Relaxed structures from a DFT study of an adlayer of atomic Cl on Si-terminated Mo3Si(110)

They can include metastable forms and reference structures, such as a clean host or a free molecule. Learned potentials proposed many of the starting structures, and made any amorphous part.

A slab (ClMo48Si24), relaxed in rev-vdW-DF2 with the first 32 atoms held:
73
Lattice="11.9807 0 0 -3.9936 11.2955 0 0 0 22.5" pbc="T T F"
Si 5.99 0 6
Si 9.984 1.412 6
Si 1.997 2.824 6
Si 5.99 4.236 6
Si -1.997 5.648 6
Si 1.997 7.06 6
Si 5.99 8.472 6
Si -1.997 9.884 6
Mo 0.499 0.706 6.865
Mo 3.494 0.706 6.865
Mo -0.499 3.53 6.865
Mo 8.486 3.53 6.865
Mo 4.493 6.354 6.865
Mo 7.488 6.354 6.865
Mo 0.499 9.178 6.865
Mo 3.494 9.178 6.865
Mo 7.987 0.706 7.729
Mo 5.99 2.118 7.729
Mo 3.994 3.53 7.729
Mo 1.997 4.942 7.729
Mo 0 6.354 7.729
Mo -1.997 7.766 7.729
Mo 7.987 9.178 7.729
Mo 5.99 10.589 7.729
Mo 1.498 2.118 8.594
Mo 10.483 2.118 8.594
Mo 6.489 4.942 8.594
Mo 9.485 4.942 8.594
Mo 2.496 7.766 8.594
Mo 5.491 7.766 8.594
Mo -1.498 10.589 8.594
Mo 1.498 10.589 8.594
Si 0.008 0.009 9.437
Si 3.986 1.397 9.435
Si 7.996 2.838 9.435
Si -0.008 4.224 9.438
Si 4.004 5.663 9.445
Si 7.976 7.047 9.442
Si 0.002 8.476 9.447
Si 3.991 9.87 9.434
Mo 9.424 0.62 10.319
Mo 6.55 0.795 10.315
Mo 5.432 3.446 10.316
Mo 2.562 3.612 10.311
Mo 1.437 6.283 10.323
Mo -1.449 6.441 10.315
Mo -2.542 9.087 10.325
Mo 6.549 9.259 10.32
Mo 2.007 9.189 11.128
Mo 1.997 0.704 11.161
Mo -0.005 2.107 11.156
Mo 9.975 3.523 11.159
Mo 7.986 4.937 11.162
Mo 5.987 6.35 11.168
Mo 3.992 7.77 11.176
Mo 0.007 10.592 11.158
Mo 0.437 4.846 12.037
Mo 4.448 2.056 12.101
Mo 7.531 2.18 12.107
Mo 3.522 4.998 12.123
Mo 8.44 7.686 12.108
Mo -0.423 7.896 12.124
Mo 4.449 10.526 12.109
Mo 7.534 10.653 12.106
Si 6.035 0.057 12.684
Si 9.936 1.345 12.69
Si 2.037 2.886 12.681
Si 5.939 4.173 12.69
Si -1.936 5.723 12.689
Si 1.993 6.999 12.724
Si 6.045 8.534 12.69
Si -2.047 9.822 12.695
Cl 0.85 7.818 14.485

A slab (ClMo48Si24), relaxed in rev-vdW-DF2 with the first 32 atoms held:
73
Lattice="11.9807 0 0 -3.9936 11.2955 0 0 0 22.5" pbc="T T F"
Si 5.99 0 6
Si 9.984 1.412 6
Si 1.997 2.824 6
Si 5.99 4.236 6
Si -1.997 5.648 6
Si 1.997 7.06 6
Si 5.99 8.472 6
Si -1.997 9.884 6
Mo 0.499 0.706 6.865
Mo 3.494 0.706 6.865
Mo -0.499 3.53 6.865
Mo 8.486 3.53 6.865
Mo 4.493 6.354 6.865
Mo 7.488 6.354 6.865
Mo 0.499 9.178 6.865
Mo 3.494 9.178 6.865
Mo 7.987 0.706 7.729
Mo 5.99 2.118 7.729
Mo 3.994 3.53 7.729
Mo 1.997 4.942 7.729
Mo 0 6.354 7.729
Mo -1.997 7.766 7.729
Mo 7.987 9.178 7.729
Mo 5.99 10.589 7.729
Mo 1.498 2.118 8.594
Mo 10.483 2.118 8.594
Mo 6.489 4.942 8.594
Mo 9.485 4.942 8.594
Mo 2.496 7.766 8.594
Mo 5.491 7.766 8.594
Mo -1.498 10.589 8.594
Mo 1.498 10.589 8.594
Si 0.004 0.013 9.44
Si 3.988 1.394 9.439
Si 7.987 2.825 9.442
Si -0.012 4.223 9.438
Si 4.004 5.657 9.44
Si 7.979 7.044 9.438
Si 0.009 8.485 9.436
Si 3.978 9.873 9.439
Mo 9.4 0.641 10.315
Mo 6.556 0.802 10.327
Mo 5.456 3.43 10.315
Mo 2.557 3.614 10.313
Mo 1.435 6.267 10.316
Mo -1.442 6.435 10.317
Mo -2.558 9.091 10.316
Mo 6.547 9.264 10.313
Mo 1.992 0.699 11.159
Mo 0.001 2.119 11.154
Mo 9.973 3.52 11.166
Mo 7.978 4.93 11.166
Mo 5.988 6.357 11.154
Mo 3.986 7.761 11.159
Mo 1.987 9.172 11.159
Mo -0.005 10.581 11.159
Mo 4.44 2.04 12.083
Mo 0.45 4.878 12.102
Mo 3.527 5 12.108
Mo 8.44 7.7 12.102
Mo -0.459 7.826 12.106
Mo 4.434 10.516 12.083
Mo 7.53 10.642 12.108
Mo 7.612 2.296 12.274
Si 6.042 0.075 12.679
Si 9.975 1.322 12.677
Si 2.039 2.882 12.681
Si 5.906 4.199 12.677
Si -1.96 5.703 12.687
Si 1.945 6.996 12.689
Si 6.029 8.533 12.681
Si -2.042 9.816 12.689
Cl 7.744 2.475 14.678

A slab (Cl4Mo48Si24), relaxed in rev-vdW-DF2 with the first 32 atoms held:
76
Lattice="11.9807 0 0 -3.9936 11.2955 0 0 0 22.5" pbc="T T F"
Si 5.99 0 6
Si 9.984 1.412 6
Si 1.997 2.824 6
Si 5.99 4.236 6
Si -1.997 5.648 6
Si 1.997 7.06 6
Si 5.99 8.472 6
Si -1.997 9.884 6
Mo 0.499 0.706 6.865
Mo 3.494 0.706 6.865
Mo -0.499 3.53 6.865
Mo 8.486 3.53 6.865
Mo 4.493 6.354 6.865
Mo 7.488 6.354 6.865
Mo 0.499 9.178 6.865
Mo 3.494 9.178 6.865
Mo 7.987 0.706 7.729
Mo 5.99 2.118 7.729
Mo 3.994 3.53 7.729
Mo 1.997 4.942 7.729
Mo 0 6.354 7.729
Mo -1.997 7.766 7.729
Mo 7.987 9.178 7.729
Mo 5.99 10.589 7.729
Mo 1.498 2.118 8.594
Mo 10.483 2.118 8.594
Mo 6.489 4.942 8.594
Mo 9.485 4.942 8.594
Mo 2.496 7.766 8.594
Mo 5.491 7.766 8.594
Mo -1.498 10.589 8.594
Mo 1.498 10.589 8.594
Si 0.006 0.013 9.447
Si 3.987 1.399 9.447
Si 7.982 2.825 9.434
Si 0.005 4.235 9.434
Si 4 5.661 9.447
Si 7.981 7.047 9.447
Si -0.005 8.473 9.434
Si 3.999 9.883 9.434
Mo 9.425 0.63 10.333
Mo 6.549 0.783 10.332
Mo 5.449 3.444 10.319
Mo 2.539 3.616 10.319
Mo 1.438 6.277 10.332
Mo -1.438 6.431 10.332
Mo -2.539 9.091 10.319
Mo 6.532 9.264 10.319
Mo 9.984 3.53 11.084
Mo 1.997 9.178 11.084
Mo 1.997 0.706 11.166
Mo -0.001 2.123 11.163
Mo 7.989 4.937 11.163
Mo 5.99 6.354 11.166
Mo 3.992 7.771 11.163
Mo 0.002 10.585 11.163
Mo 4.452 2.049 12.114
Mo 7.563 2.282 12.094
Mo 0.423 4.777 12.095
Mo 3.536 5.011 12.114
Mo 8.445 7.697 12.114
Mo -0.424 7.929 12.095
Mo 4.417 10.425 12.095
Mo 7.529 10.659 12.114
Si 5.966 0.052 12.697
Si 10.009 1.36 12.697
Si 2.066 2.881 12.701
Si 5.922 4.179 12.701
Si 9.96 5.7 12.697
Si 2.022 7.008 12.697
Si 6.059 8.529 12.701
Si -2.065 9.826 12.701
Cl 8.792 2.172 14.399
Cl -0.803 4.888 14.4
Cl 0.805 7.819 14.399
Cl 3.19 10.536 14.4

A slab (Cl4Mo48Si24), relaxed in rev-vdW-DF2 with the first 32 atoms held:
76
Lattice="11.9807 0 0 -3.9936 11.2955 0 0 0 22.5" pbc="T T F"
Si 5.99 0 6
Si 9.984 1.412 6
Si 1.997 2.824 6
Si 5.99 4.236 6
Si -1.997 5.648 6
Si 1.997 7.06 6
Si 5.99 8.472 6
Si -1.997 9.884 6
Mo 0.499 0.706 6.865
Mo 3.494 0.706 6.865
Mo -0.499 3.53 6.865
Mo 8.486 3.53 6.865
Mo 4.493 6.354 6.865
Mo 7.488 6.354 6.865
Mo 0.499 9.178 6.865
Mo 3.494 9.178 6.865
Mo 7.987 0.706 7.729
Mo 5.99 2.118 7.729
Mo 3.994 3.53 7.729
Mo 1.997 4.942 7.729
Mo 0 6.354 7.729
Mo -1.997 7.766 7.729
Mo 7.987 9.178 7.729
Mo 5.99 10.589 7.729
Mo 1.498 2.118 8.594
Mo 10.483 2.118 8.594
Mo 6.489 4.942 8.594
Mo 9.485 4.942 8.594
Mo 2.496 7.766 8.594
Mo 5.491 7.766 8.594
Mo -1.498 10.589 8.594
Mo 1.498 10.589 8.594
Si 3.996 1.395 9.43
Si 7.994 2.833 9.434
Si -0.006 4.227 9.433
Si 3.992 5.664 9.43
Si 7.979 7.063 9.446
Si -3.987 11.291 9.445
Si -0.006 8.479 9.451
Si 4 9.876 9.452
Mo 9.453 0.608 10.32
Mo 6.558 0.776 10.321
Mo 5.424 3.443 10.306
Mo 2.563 3.616 10.305
Mo 1.429 6.283 10.321
Mo -1.466 6.452 10.32
Mo -2.538 9.094 10.347
Mo 6.532 9.262 10.349
Mo 2.025 0.734 11.122
Mo 0.006 2.121 11.147
Mo 9.984 3.53 11.148
Mo 7.981 4.939 11.147
Mo 5.962 6.326 11.122
Mo 1.997 9.178 11.109
Mo 3.976 7.753 11.178
Mo 0.017 10.602 11.179
Mo 7.549 2.212 12.039
Mo 0.438 4.847 12.039
Mo 4.474 2.065 12.122
Mo 3.513 4.994 12.122
Mo 8.395 7.582 12.096
Mo 4.42 10.447 12.149
Mo 7.583 10.776 12.097
Mo -0.427 7.909 12.15
Si 6.018 0.052 12.727
Si 9.91 1.346 12.696
Si 2.048 2.88 12.678
Si 5.939 4.18 12.679
Si -1.922 5.715 12.696
Si 1.97 7.008 12.727
Si 5.979 8.511 12.71
Si -1.988 9.842 12.711
Cl 7.159 7.705 14.425
Cl -3.168 10.65 14.425
Cl 0.823 7.771 14.497
Cl 3.17 10.584 14.497

A slab (Cl4Mo48Si24), relaxed in rev-vdW-DF2 with the first 32 atoms held:
76
Lattice="11.9807 0 0 -3.9936 11.2955 0 0 0 22.5" pbc="T T F"
Si 5.99 0 6
Si 9.984 1.412 6
Si 1.997 2.824 6
Si 5.99 4.236 6
Si -1.997 5.648 6
Si 1.997 7.06 6
Si 5.99 8.472 6
Si -1.997 9.884 6
Mo 0.499 0.706 6.865
Mo 3.494 0.706 6.865
Mo -0.499 3.53 6.865
Mo 8.486 3.53 6.865
Mo 4.493 6.354 6.865
Mo 7.488 6.354 6.865
Mo 0.499 9.178 6.865
Mo 3.494 9.178 6.865
Mo 7.987 0.706 7.729
Mo 5.99 2.118 7.729
Mo 3.994 3.53 7.729
Mo 1.997 4.942 7.729
Mo 0 6.354 7.729
Mo -1.997 7.766 7.729
Mo 7.987 9.178 7.729
Mo 5.99 10.589 7.729
Mo 1.498 2.118 8.594
Mo 10.483 2.118 8.594
Mo 6.489 4.942 8.594
Mo 9.485 4.942 8.594
Mo 2.496 7.766 8.594
Mo 5.491 7.766 8.594
Mo -1.498 10.589 8.594
Mo 1.498 10.589 8.594
Si -0.001 0.012 9.434
Si 3.99 1.407 9.442
Si -0.001 4.222 9.442
Si 7.987 7.048 9.427
Si 0.001 8.475 9.441
Si 3.993 9.877 9.43
Si 7.987 2.832 9.454
Si 3.999 5.647 9.455
Mo 9.418 0.636 10.321
Mo 6.522 0.808 10.316
Mo 5.447 3.444 10.347
Mo 2.557 3.597 10.329
Mo 1.448 6.276 10.326
Mo -1.445 6.442 10.315
Mo -2.543 9.082 10.321
Mo 6.558 9.262 10.311
Mo 1.972 0.671 11.123
Mo 9.99 3.533 11.129
Mo 6.013 6.375 11.122
Mo 2.002 9.181 11.12
Mo -0.002 10.576 11.15
Mo -0.009 2.095 11.183
Mo 8.006 4.955 11.159
Mo 4 7.773 11.158
Mo 0.445 4.829 12.049
Mo 4.435 10.496 12.04
Mo 4.397 1.924 12.095
Mo 7.562 2.262 12.148
Mo 3.548 5.093 12.111
Mo 8.447 7.691 12.109
Mo -0.421 7.894 12.117
Mo 7.511 10.64 12.128
Si 6.066 0.058 12.692
Si 9.956 1.348 12.73
Si 1.999 2.875 12.705
Si 6.012 4.2 12.702
Si -1.914 5.715 12.693
Si 1.989 7.01 12.73
Si 6.044 8.524 12.683
Si -2.054 9.824 12.694
Cl 3.18 2.014 14.418
Cl 4.816 4.973 14.417
Cl 8.829 2.154 14.497
Cl 0.879 7.803 14.494

A slab (Cl4Mo48Si24), relaxed in rev-vdW-DF2 with the first 32 atoms held:
76
Lattice="11.9807 0 0 -3.9936 11.2955 0 0 0 22.5" pbc="T T F"
Si 5.99 0 6
Si 9.984 1.412 6
Si 1.997 2.824 6
Si 5.99 4.236 6
Si -1.997 5.648 6
Si 1.997 7.06 6
Si 5.99 8.472 6
Si -1.997 9.884 6
Mo 0.499 0.706 6.865
Mo 3.494 0.706 6.865
Mo -0.499 3.53 6.865
Mo 8.486 3.53 6.865
Mo 4.493 6.354 6.865
Mo 7.488 6.354 6.865
Mo 0.499 9.178 6.865
Mo 3.494 9.178 6.865
Mo 7.987 0.706 7.729
Mo 5.99 2.118 7.729
Mo 3.994 3.53 7.729
Mo 1.997 4.942 7.729
Mo 0 6.354 7.729
Mo -1.997 7.766 7.729
Mo 7.987 9.178 7.729
Mo 5.99 10.589 7.729
Mo 1.498 2.118 8.594
Mo 10.483 2.118 8.594
Mo 6.489 4.942 8.594
Mo 9.485 4.942 8.594
Mo 2.496 7.766 8.594
Mo 5.491 7.766 8.594
Mo -1.498 10.589 8.594
Mo 1.498 10.589 8.594
Si 0.008 0.016 9.441
Si 3.984 1.405 9.439
Si 7.982 2.83 9.443
Si 0 4.232 9.441
Si 7.989 7.043 9.44
Si 0.004 8.468 9.44
Si 3.999 9.874 9.422
Si 3.993 5.65 9.456
Mo 9.418 0.634 10.322
Mo 6.545 0.796 10.304
Mo 5.44 3.456 10.328
Mo 2.527 3.62 10.324
Mo 1.454 6.264 10.348
Mo -1.438 6.43 10.338
Mo -2.541 9.087 10.319
Mo 6.559 9.262 10.308
Mo 9.973 3.511 11.097
Mo 6.007 6.363 11.133
Mo 2.012 9.193 11.11
Mo 0.003 10.584 11.148
Mo 1.985 0.693 11.159
Mo -0.008 2.107 11.169
Mo 7.988 4.933 11.178
Mo 4.008 7.772 11.153
Mo 4.432 2.009 12.041
Mo 4.429 10.487 12.036
Mo 7.532 2.241 12.148
Mo 0.41 4.752 12.1
Mo 3.575 5.085 12.145
Mo 8.451 7.693 12.119
Mo -0.413 7.933 12.09
Mo 7.514 10.641 12.123
Si 6.046 0.065 12.68
Si 9.974 1.357 12.716
Si 2.082 2.885 12.7
Si 5.967 4.184 12.736
Si -2.006 5.691 12.702
Si 2.025 7.019 12.703
Si 6.052 8.527 12.681
Si -2.059 9.821 12.7
Cl -0.795 4.896 14.411
Cl 0.852 7.829 14.415
Cl 8.811 2.11 14.48
Cl 4.842 4.967 14.506

A slab (Cl6Mo48Si24), relaxed in rev-vdW-DF2 with the first 32 atoms held:
78
Lattice="11.9807 0 0 -3.9936 11.2955 0 0 0 22.5" pbc="T T F"
Si 5.99 0 6
Si 9.984 1.412 6
Si 1.997 2.824 6
Si 5.99 4.236 6
Si -1.997 5.648 6
Si 1.997 7.06 6
Si 5.99 8.472 6
Si -1.997 9.884 6
Mo 0.499 0.706 6.865
Mo 3.494 0.706 6.865
Mo -0.499 3.53 6.865
Mo 8.486 3.53 6.865
Mo 4.493 6.354 6.865
Mo 7.488 6.354 6.865
Mo 0.499 9.178 6.865
Mo 3.494 9.178 6.865
Mo 7.987 0.706 7.729
Mo 5.99 2.118 7.729
Mo 3.994 3.53 7.729
Mo 1.997 4.942 7.729
Mo 0 6.354 7.729
Mo -1.997 7.766 7.729
Mo 7.987 9.178 7.729
Mo 5.99 10.589 7.729
Mo 1.498 2.118 8.594
Mo 10.483 2.118 8.594
Mo 6.489 4.942 8.594
Mo 9.485 4.942 8.594
Mo 2.496 7.766 8.594
Mo 5.491 7.766 8.594
Mo -1.498 10.589 8.594
Mo 1.498 10.589 8.594
Si 3.996 1.401 9.432
Si 7.985 2.82 9.428
Si 0.003 4.24 9.427
Si 3.991 5.659 9.432
Si -0.007 8.476 9.441
Si 4.001 9.88 9.441
Si 0.002 0.002 9.453
Si 7.986 7.058 9.453
Mo 9.442 0.614 10.342
Mo 6.558 0.782 10.328
Mo 5.444 3.436 10.316
Mo 2.543 3.624 10.316
Mo 1.43 6.278 10.329
Mo -1.455 6.446 10.341
Mo -2.537 9.094 10.337
Mo 6.531 9.261 10.337
Mo 2.021 0.733 11.121
Mo 0.016 2.139 11.148
Mo 9.984 3.53 11.077
Mo 7.971 4.921 11.148
Mo 5.965 6.328 11.121
Mo 1.997 9.178 11.09
Mo 3.981 7.753 11.167
Mo 0.012 10.603 11.167
Mo 4.458 2.051 12.12
Mo 7.562 2.279 12.092
Mo 0.425 4.78 12.092
Mo 3.53 5.009 12.12
Mo 8.401 7.585 12.109
Mo -0.413 7.962 12.119
Mo 4.407 10.393 12.12
Mo 7.573 10.77 12.109
Si 5.994 0.051 12.699
Si 10.011 1.388 12.691
Si 2.068 2.877 12.698
Si 5.92 4.183 12.698
Si 9.957 5.672 12.691
Si 1.994 7.009 12.699
Si 6.002 8.504 12.71
Si -2.008 9.851 12.71
Cl 8.81 2.15 14.406
Cl -0.822 4.91 14.406
Cl 7.178 7.702 14.438
Cl 0.796 7.818 14.418
Cl 3.199 10.537 14.419
Cl -3.184 10.654 14.437

A slab (Cl6Mo48Si24), relaxed in rev-vdW-DF2 with the first 32 atoms held:
78
Lattice="11.9807 0 0 -3.9936 11.2955 0 0 0 22.5" pbc="T T F"
Si 5.99 0 6
Si 9.984 1.412 6
Si 1.997 2.824 6
Si 5.99 4.236 6
Si -1.997 5.648 6
Si 1.997 7.06 6
Si 5.99 8.472 6
Si -1.997 9.884 6
Mo 0.499 0.706 6.865
Mo 3.494 0.706 6.865
Mo -0.499 3.53 6.865
Mo 8.486 3.53 6.865
Mo 4.493 6.354 6.865
Mo 7.488 6.354 6.865
Mo 0.499 9.178 6.865
Mo 3.494 9.178 6.865
Mo 7.987 0.706 7.729
Mo 5.99 2.118 7.729
Mo 3.994 3.53 7.729
Mo 1.997 4.942 7.729
Mo 0 6.354 7.729
Mo -1.997 7.766 7.729
Mo 7.987 9.178 7.729
Mo 5.99 10.589 7.729
Mo 1.498 2.118 8.594
Mo 10.483 2.118 8.594
Mo 6.489 4.942 8.594
Mo 9.485 4.942 8.594
Mo 2.496 7.766 8.594
Mo 5.491 7.766 8.594
Mo -1.498 10.589 8.594
Mo 1.498 10.589 8.594
Si 3.994 1.403 9.44
Si 7.983 2.822 9.443
Si 0.005 4.233 9.427
Si 7.987 7.051 9.44
Si -0.004 8.47 9.442
Si 3.999 9.881 9.427
Si -0.003 0.007 9.453
Si 3.991 5.655 9.453
Mo 9.436 0.617 10.345
Mo 6.556 0.776 10.328
Mo 5.44 3.456 10.32
Mo 2.529 3.629 10.319
Mo 1.449 6.265 10.345
Mo -1.431 6.424 10.328
Mo -2.547 9.103 10.32
Mo 6.522 9.276 10.319
Mo 2.005 0.709 11.124
Mo 9.984 3.524 11.083
Mo 5.998 6.356 11.124
Mo 1.997 9.172 11.083
Mo 0.012 2.124 11.152
Mo 7.986 4.93 11.169
Mo 4.006 7.771 11.152
Mo -0.001 10.578 11.169
Mo 4.445 2.016 12.049
Mo 8.439 7.663 12.049
Mo 7.533 2.272 12.116
Mo 0.409 4.744 12.102
Mo 3.576 5.085 12.143
Mo -0.454 7.92 12.116
Mo 4.402 10.391 12.102
Mo 7.57 10.733 12.143
Si 5.985 0.043 12.697
Si 10.01 1.378 12.691
Si 2.094 2.88 12.699
Si 5.958 4.187 12.736
Si -2.002 5.69 12.697
Si 2.022 7.025 12.691
Si 6.088 8.527 12.699
Si -2.029 9.835 12.736
Cl 8.805 2.131 14.402
Cl -0.795 4.865 14.408
Cl 0.818 7.779 14.402
Cl 3.199 10.512 14.408
Cl 4.839 4.978 14.509
Cl -3.148 10.626 14.509

A slab (Cl6Mo48Si24), relaxed in rev-vdW-DF2 with the first 32 atoms held:
78
Lattice="11.9807 0 0 -3.9936 11.2955 0 0 0 22.5" pbc="T T F"
Si 5.99 0 6
Si 9.984 1.412 6
Si 1.997 2.824 6
Si 5.99 4.236 6
Si -1.997 5.648 6
Si 1.997 7.06 6
Si 5.99 8.472 6
Si -1.997 9.884 6
Mo 0.499 0.706 6.865
Mo 3.494 0.706 6.865
Mo -0.499 3.53 6.865
Mo 8.486 3.53 6.865
Mo 4.493 6.354 6.865
Mo 7.488 6.354 6.865
Mo 0.499 9.178 6.865
Mo 3.494 9.178 6.865
Mo 7.987 0.706 7.729
Mo 5.99 2.118 7.729
Mo 3.994 3.53 7.729
Mo 1.997 4.942 7.729
Mo 0 6.354 7.729
Mo -1.997 7.766 7.729
Mo 7.987 9.178 7.729
Mo 5.99 10.589 7.729
Mo 1.498 2.118 8.594
Mo 10.483 2.118 8.594
Mo 6.489 4.942 8.594
Mo 9.485 4.942 8.594
Mo 2.496 7.766 8.594
Mo 5.491 7.766 8.594
Mo -1.498 10.589 8.594
Mo 1.498 10.589 8.594
Si 3.999 1.401 9.43
Si 7.991 2.826 9.449
Si 0.001 4.233 9.424
Si 3.986 5.65 9.438
Si 7.985 7.062 9.436
Si -0.009 8.474 9.443
Si 4.003 9.877 9.443
Si 7.986 11.294 9.448
Mo 9.441 0.616 10.344
Mo 6.557 0.777 10.324
Mo 5.439 3.45 10.322
Mo 2.554 3.616 10.305
Mo 1.44 6.276 10.327
Mo -1.465 6.452 10.319
Mo -2.543 9.09 10.341
Mo 6.533 9.265 10.346
Mo 2.015 0.719 11.115
Mo 0.018 2.13 11.144
Mo 9.998 3.545 11.112
Mo 5.979 6.336 11.091
Mo 1.989 9.16 11.097
Mo 7.989 4.946 11.153
Mo 3.981 7.745 11.162
Mo 0.006 10.579 11.166
Mo 4.436 1.996 12.041
Mo 0.436 4.826 12.041
Mo 7.544 2.278 12.105
Mo 3.545 5.067 12.141
Mo 8.403 7.582 12.096
Mo -0.427 7.906 12.149
Mo 4.405 10.393 12.118
Mo 7.584 10.786 12.116
Si 6.004 0.045 12.702
Si 10.001 1.387 12.698
Si 2.077 2.889 12.686
Si 5.978 4.198 12.717
Si -1.915 5.703 12.694
Si 1.972 7.01 12.725
Si 5.985 8.489 12.702
Si -1.999 9.839 12.708
Cl 8.815 2.168 14.413
Cl 7.194 7.731 14.418
Cl 3.214 10.527 14.423
Cl -3.173 10.654 14.432
Cl 4.819 4.926 14.487
Cl 0.818 7.746 14.498

A slab (Cl6Mo48Si24), relaxed in rev-vdW-DF2 with the first 32 atoms held:
78
Lattice="11.9807 0 0 -3.9936 11.2955 0 0 0 22.5" pbc="T T F"
Si 5.99 0 6
Si 9.984 1.412 6
Si 1.997 2.824 6
Si 5.99 4.236 6
Si -1.997 5.648 6
Si 1.997 7.06 6
Si 5.99 8.472 6
Si -1.997 9.884 6
Mo 0.499 0.706 6.865
Mo 3.494 0.706 6.865
Mo -0.499 3.53 6.865
Mo 8.486 3.53 6.865
Mo 4.493 6.354 6.865
Mo 7.488 6.354 6.865
Mo 0.499 9.178 6.865
Mo 3.494 9.178 6.865
Mo 7.987 0.706 7.729
Mo 5.99 2.118 7.729
Mo 3.994 3.53 7.729
Mo 1.997 4.942 7.729
Mo 0 6.354 7.729
Mo -1.997 7.766 7.729
Mo 7.987 9.178 7.729
Mo 5.99 10.589 7.729
Mo 1.498 2.118 8.594
Mo 10.483 2.118 8.594
Mo 6.489 4.942 8.594
Mo 9.485 4.942 8.594
Mo 2.496 7.766 8.594
Mo 5.491 7.766 8.594
Mo -1.498 10.589 8.594
Mo 1.498 10.589 8.594
Si 11.978 0.002 9.434
Si 7.99 2.836 9.441
Si 0.002 4.235 9.444
Si 3.989 5.654 9.446
Si 7.992 7.052 9.439
Si -0.005 8.47 9.437
Si 4.002 9.889 9.425
Si 3.986 1.411 9.451
Mo 9.443 0.613 10.331
Mo 6.536 0.79 10.313
Mo 5.424 3.465 10.319
Mo 2.544 3.618 10.344
Mo 1.452 6.263 10.341
Mo -1.438 6.43 10.329
Mo -2.551 9.098 10.329
Mo 6.541 9.268 10.319
Mo 1.982 0.69 11.118
Mo -0.009 2.11 11.123
Mo 9.975 3.525 11.129
Mo 6.008 6.381 11.119
Mo 4.005 7.785 11.144
Mo 1.999 9.186 11.082
Mo 7.985 4.954 11.182
Mo 0.002 10.584 11.156
Mo 7.541 2.226 12.047
Mo 4.455 1.973 12.105
Mo 0.407 4.752 12.117
Mo 3.592 5.142 12.118
Mo 8.438 7.698 12.131
Mo -0.428 7.925 12.092
Mo 4.389 10.426 12.083
Mo 7.594 10.703 12.126
Si 6.012 0.045 12.72
Si 9.901 1.419 12.699
Si 1.972 2.848 12.695
Si 5.975 4.179 12.707
Si -1.991 5.72 12.709
Si 2.014 7.037 12.695
Si 6.065 8.542 12.693
Si -2.048 9.831 12.708
Cl 3.163 2.089 14.408
Cl -0.833 4.868 14.43
Cl 4.797 5.039 14.43
Cl 0.819 7.796 14.411
Cl 10.998 0.556 14.452
Cl 3.218 10.573 14.464

A slab (Cl8Mo48Si24), relaxed in rev-vdW-DF2 with the first 32 atoms held:
80
Lattice="11.9807 0 0 -3.9936 11.2955 0 0 0 22.5" pbc="T T F"
Si 5.99 0 6
Si 9.984 1.412 6
Si 1.997 2.824 6
Si 5.99 4.236 6
Si -1.997 5.648 6
Si 1.997 7.06 6
Si 5.99 8.472 6
Si -1.997 9.884 6
Mo 0.499 0.706 6.865
Mo 3.494 0.706 6.865
Mo -0.499 3.53 6.865
Mo 8.486 3.53 6.865
Mo 4.493 6.354 6.865
Mo 7.488 6.354 6.865
Mo 0.499 9.178 6.865
Mo 3.494 9.178 6.865
Mo 7.987 0.706 7.729
Mo 5.99 2.118 7.729
Mo 3.994 3.53 7.729
Mo 1.997 4.942 7.729
Mo 0 6.354 7.729
Mo -1.997 7.766 7.729
Mo 7.987 9.178 7.729
Mo 5.99 10.589 7.729
Mo 1.498 2.118 8.594
Mo 10.483 2.118 8.594
Mo 6.489 4.942 8.594
Mo 9.485 4.942 8.594
Mo 2.496 7.766 8.594
Mo 5.491 7.766 8.594
Mo -1.498 10.589 8.594
Mo 1.498 10.589 8.594
Si 4 1.413 9.436
Si 7.981 2.822 9.436
Si 0.006 4.238 9.436
Si 3.987 5.646 9.436
Si 7.993 7.062 9.436
Si -0.006 8.47 9.436
Si 4 9.885 9.436
Si 7.981 11.294 9.436
Mo 9.438 0.616 10.336
Mo 6.537 0.796 10.336
Mo 5.444 3.44 10.336
Mo 2.543 3.62 10.335
Mo 1.45 6.264 10.336
Mo -1.451 6.444 10.335
Mo -2.543 9.087 10.336
Mo 6.537 9.268 10.336
Mo 1.997 0.707 11.084
Mo 0 2.118 11.148
Mo 9.984 3.53 11.083
Mo 7.987 4.942 11.148
Mo 5.99 6.354 11.083
Mo 3.994 7.766 11.148
Mo 1.997 9.178 11.083
Mo 0 10.589 11.148
Mo 4.411 1.929 12.114
Mo 7.571 2.307 12.113
Mo 0.417 4.752 12.114
Mo 3.577 5.129 12.113
Mo 8.404 7.576 12.114
Mo -0.417 7.954 12.113
Mo 4.411 10.4 12.114
Mo 7.571 10.778 12.113
Si 5.997 0.025 12.699
Si 9.978 1.387 12.699
Si 2.005 2.849 12.7
Si 5.984 4.21 12.699
Si -1.989 5.673 12.699
Si 1.991 7.034 12.699
Si 5.998 8.497 12.7
Si -2.002 9.858 12.7
Cl 3.196 2.074 14.426
Cl 8.787 2.161 14.425
Cl -0.797 4.898 14.426
Cl 4.795 4.986 14.425
Cl 7.189 7.722 14.426
Cl 0.801 7.809 14.425
Cl 3.194 10.547 14.426
Cl -3.194 10.633 14.425
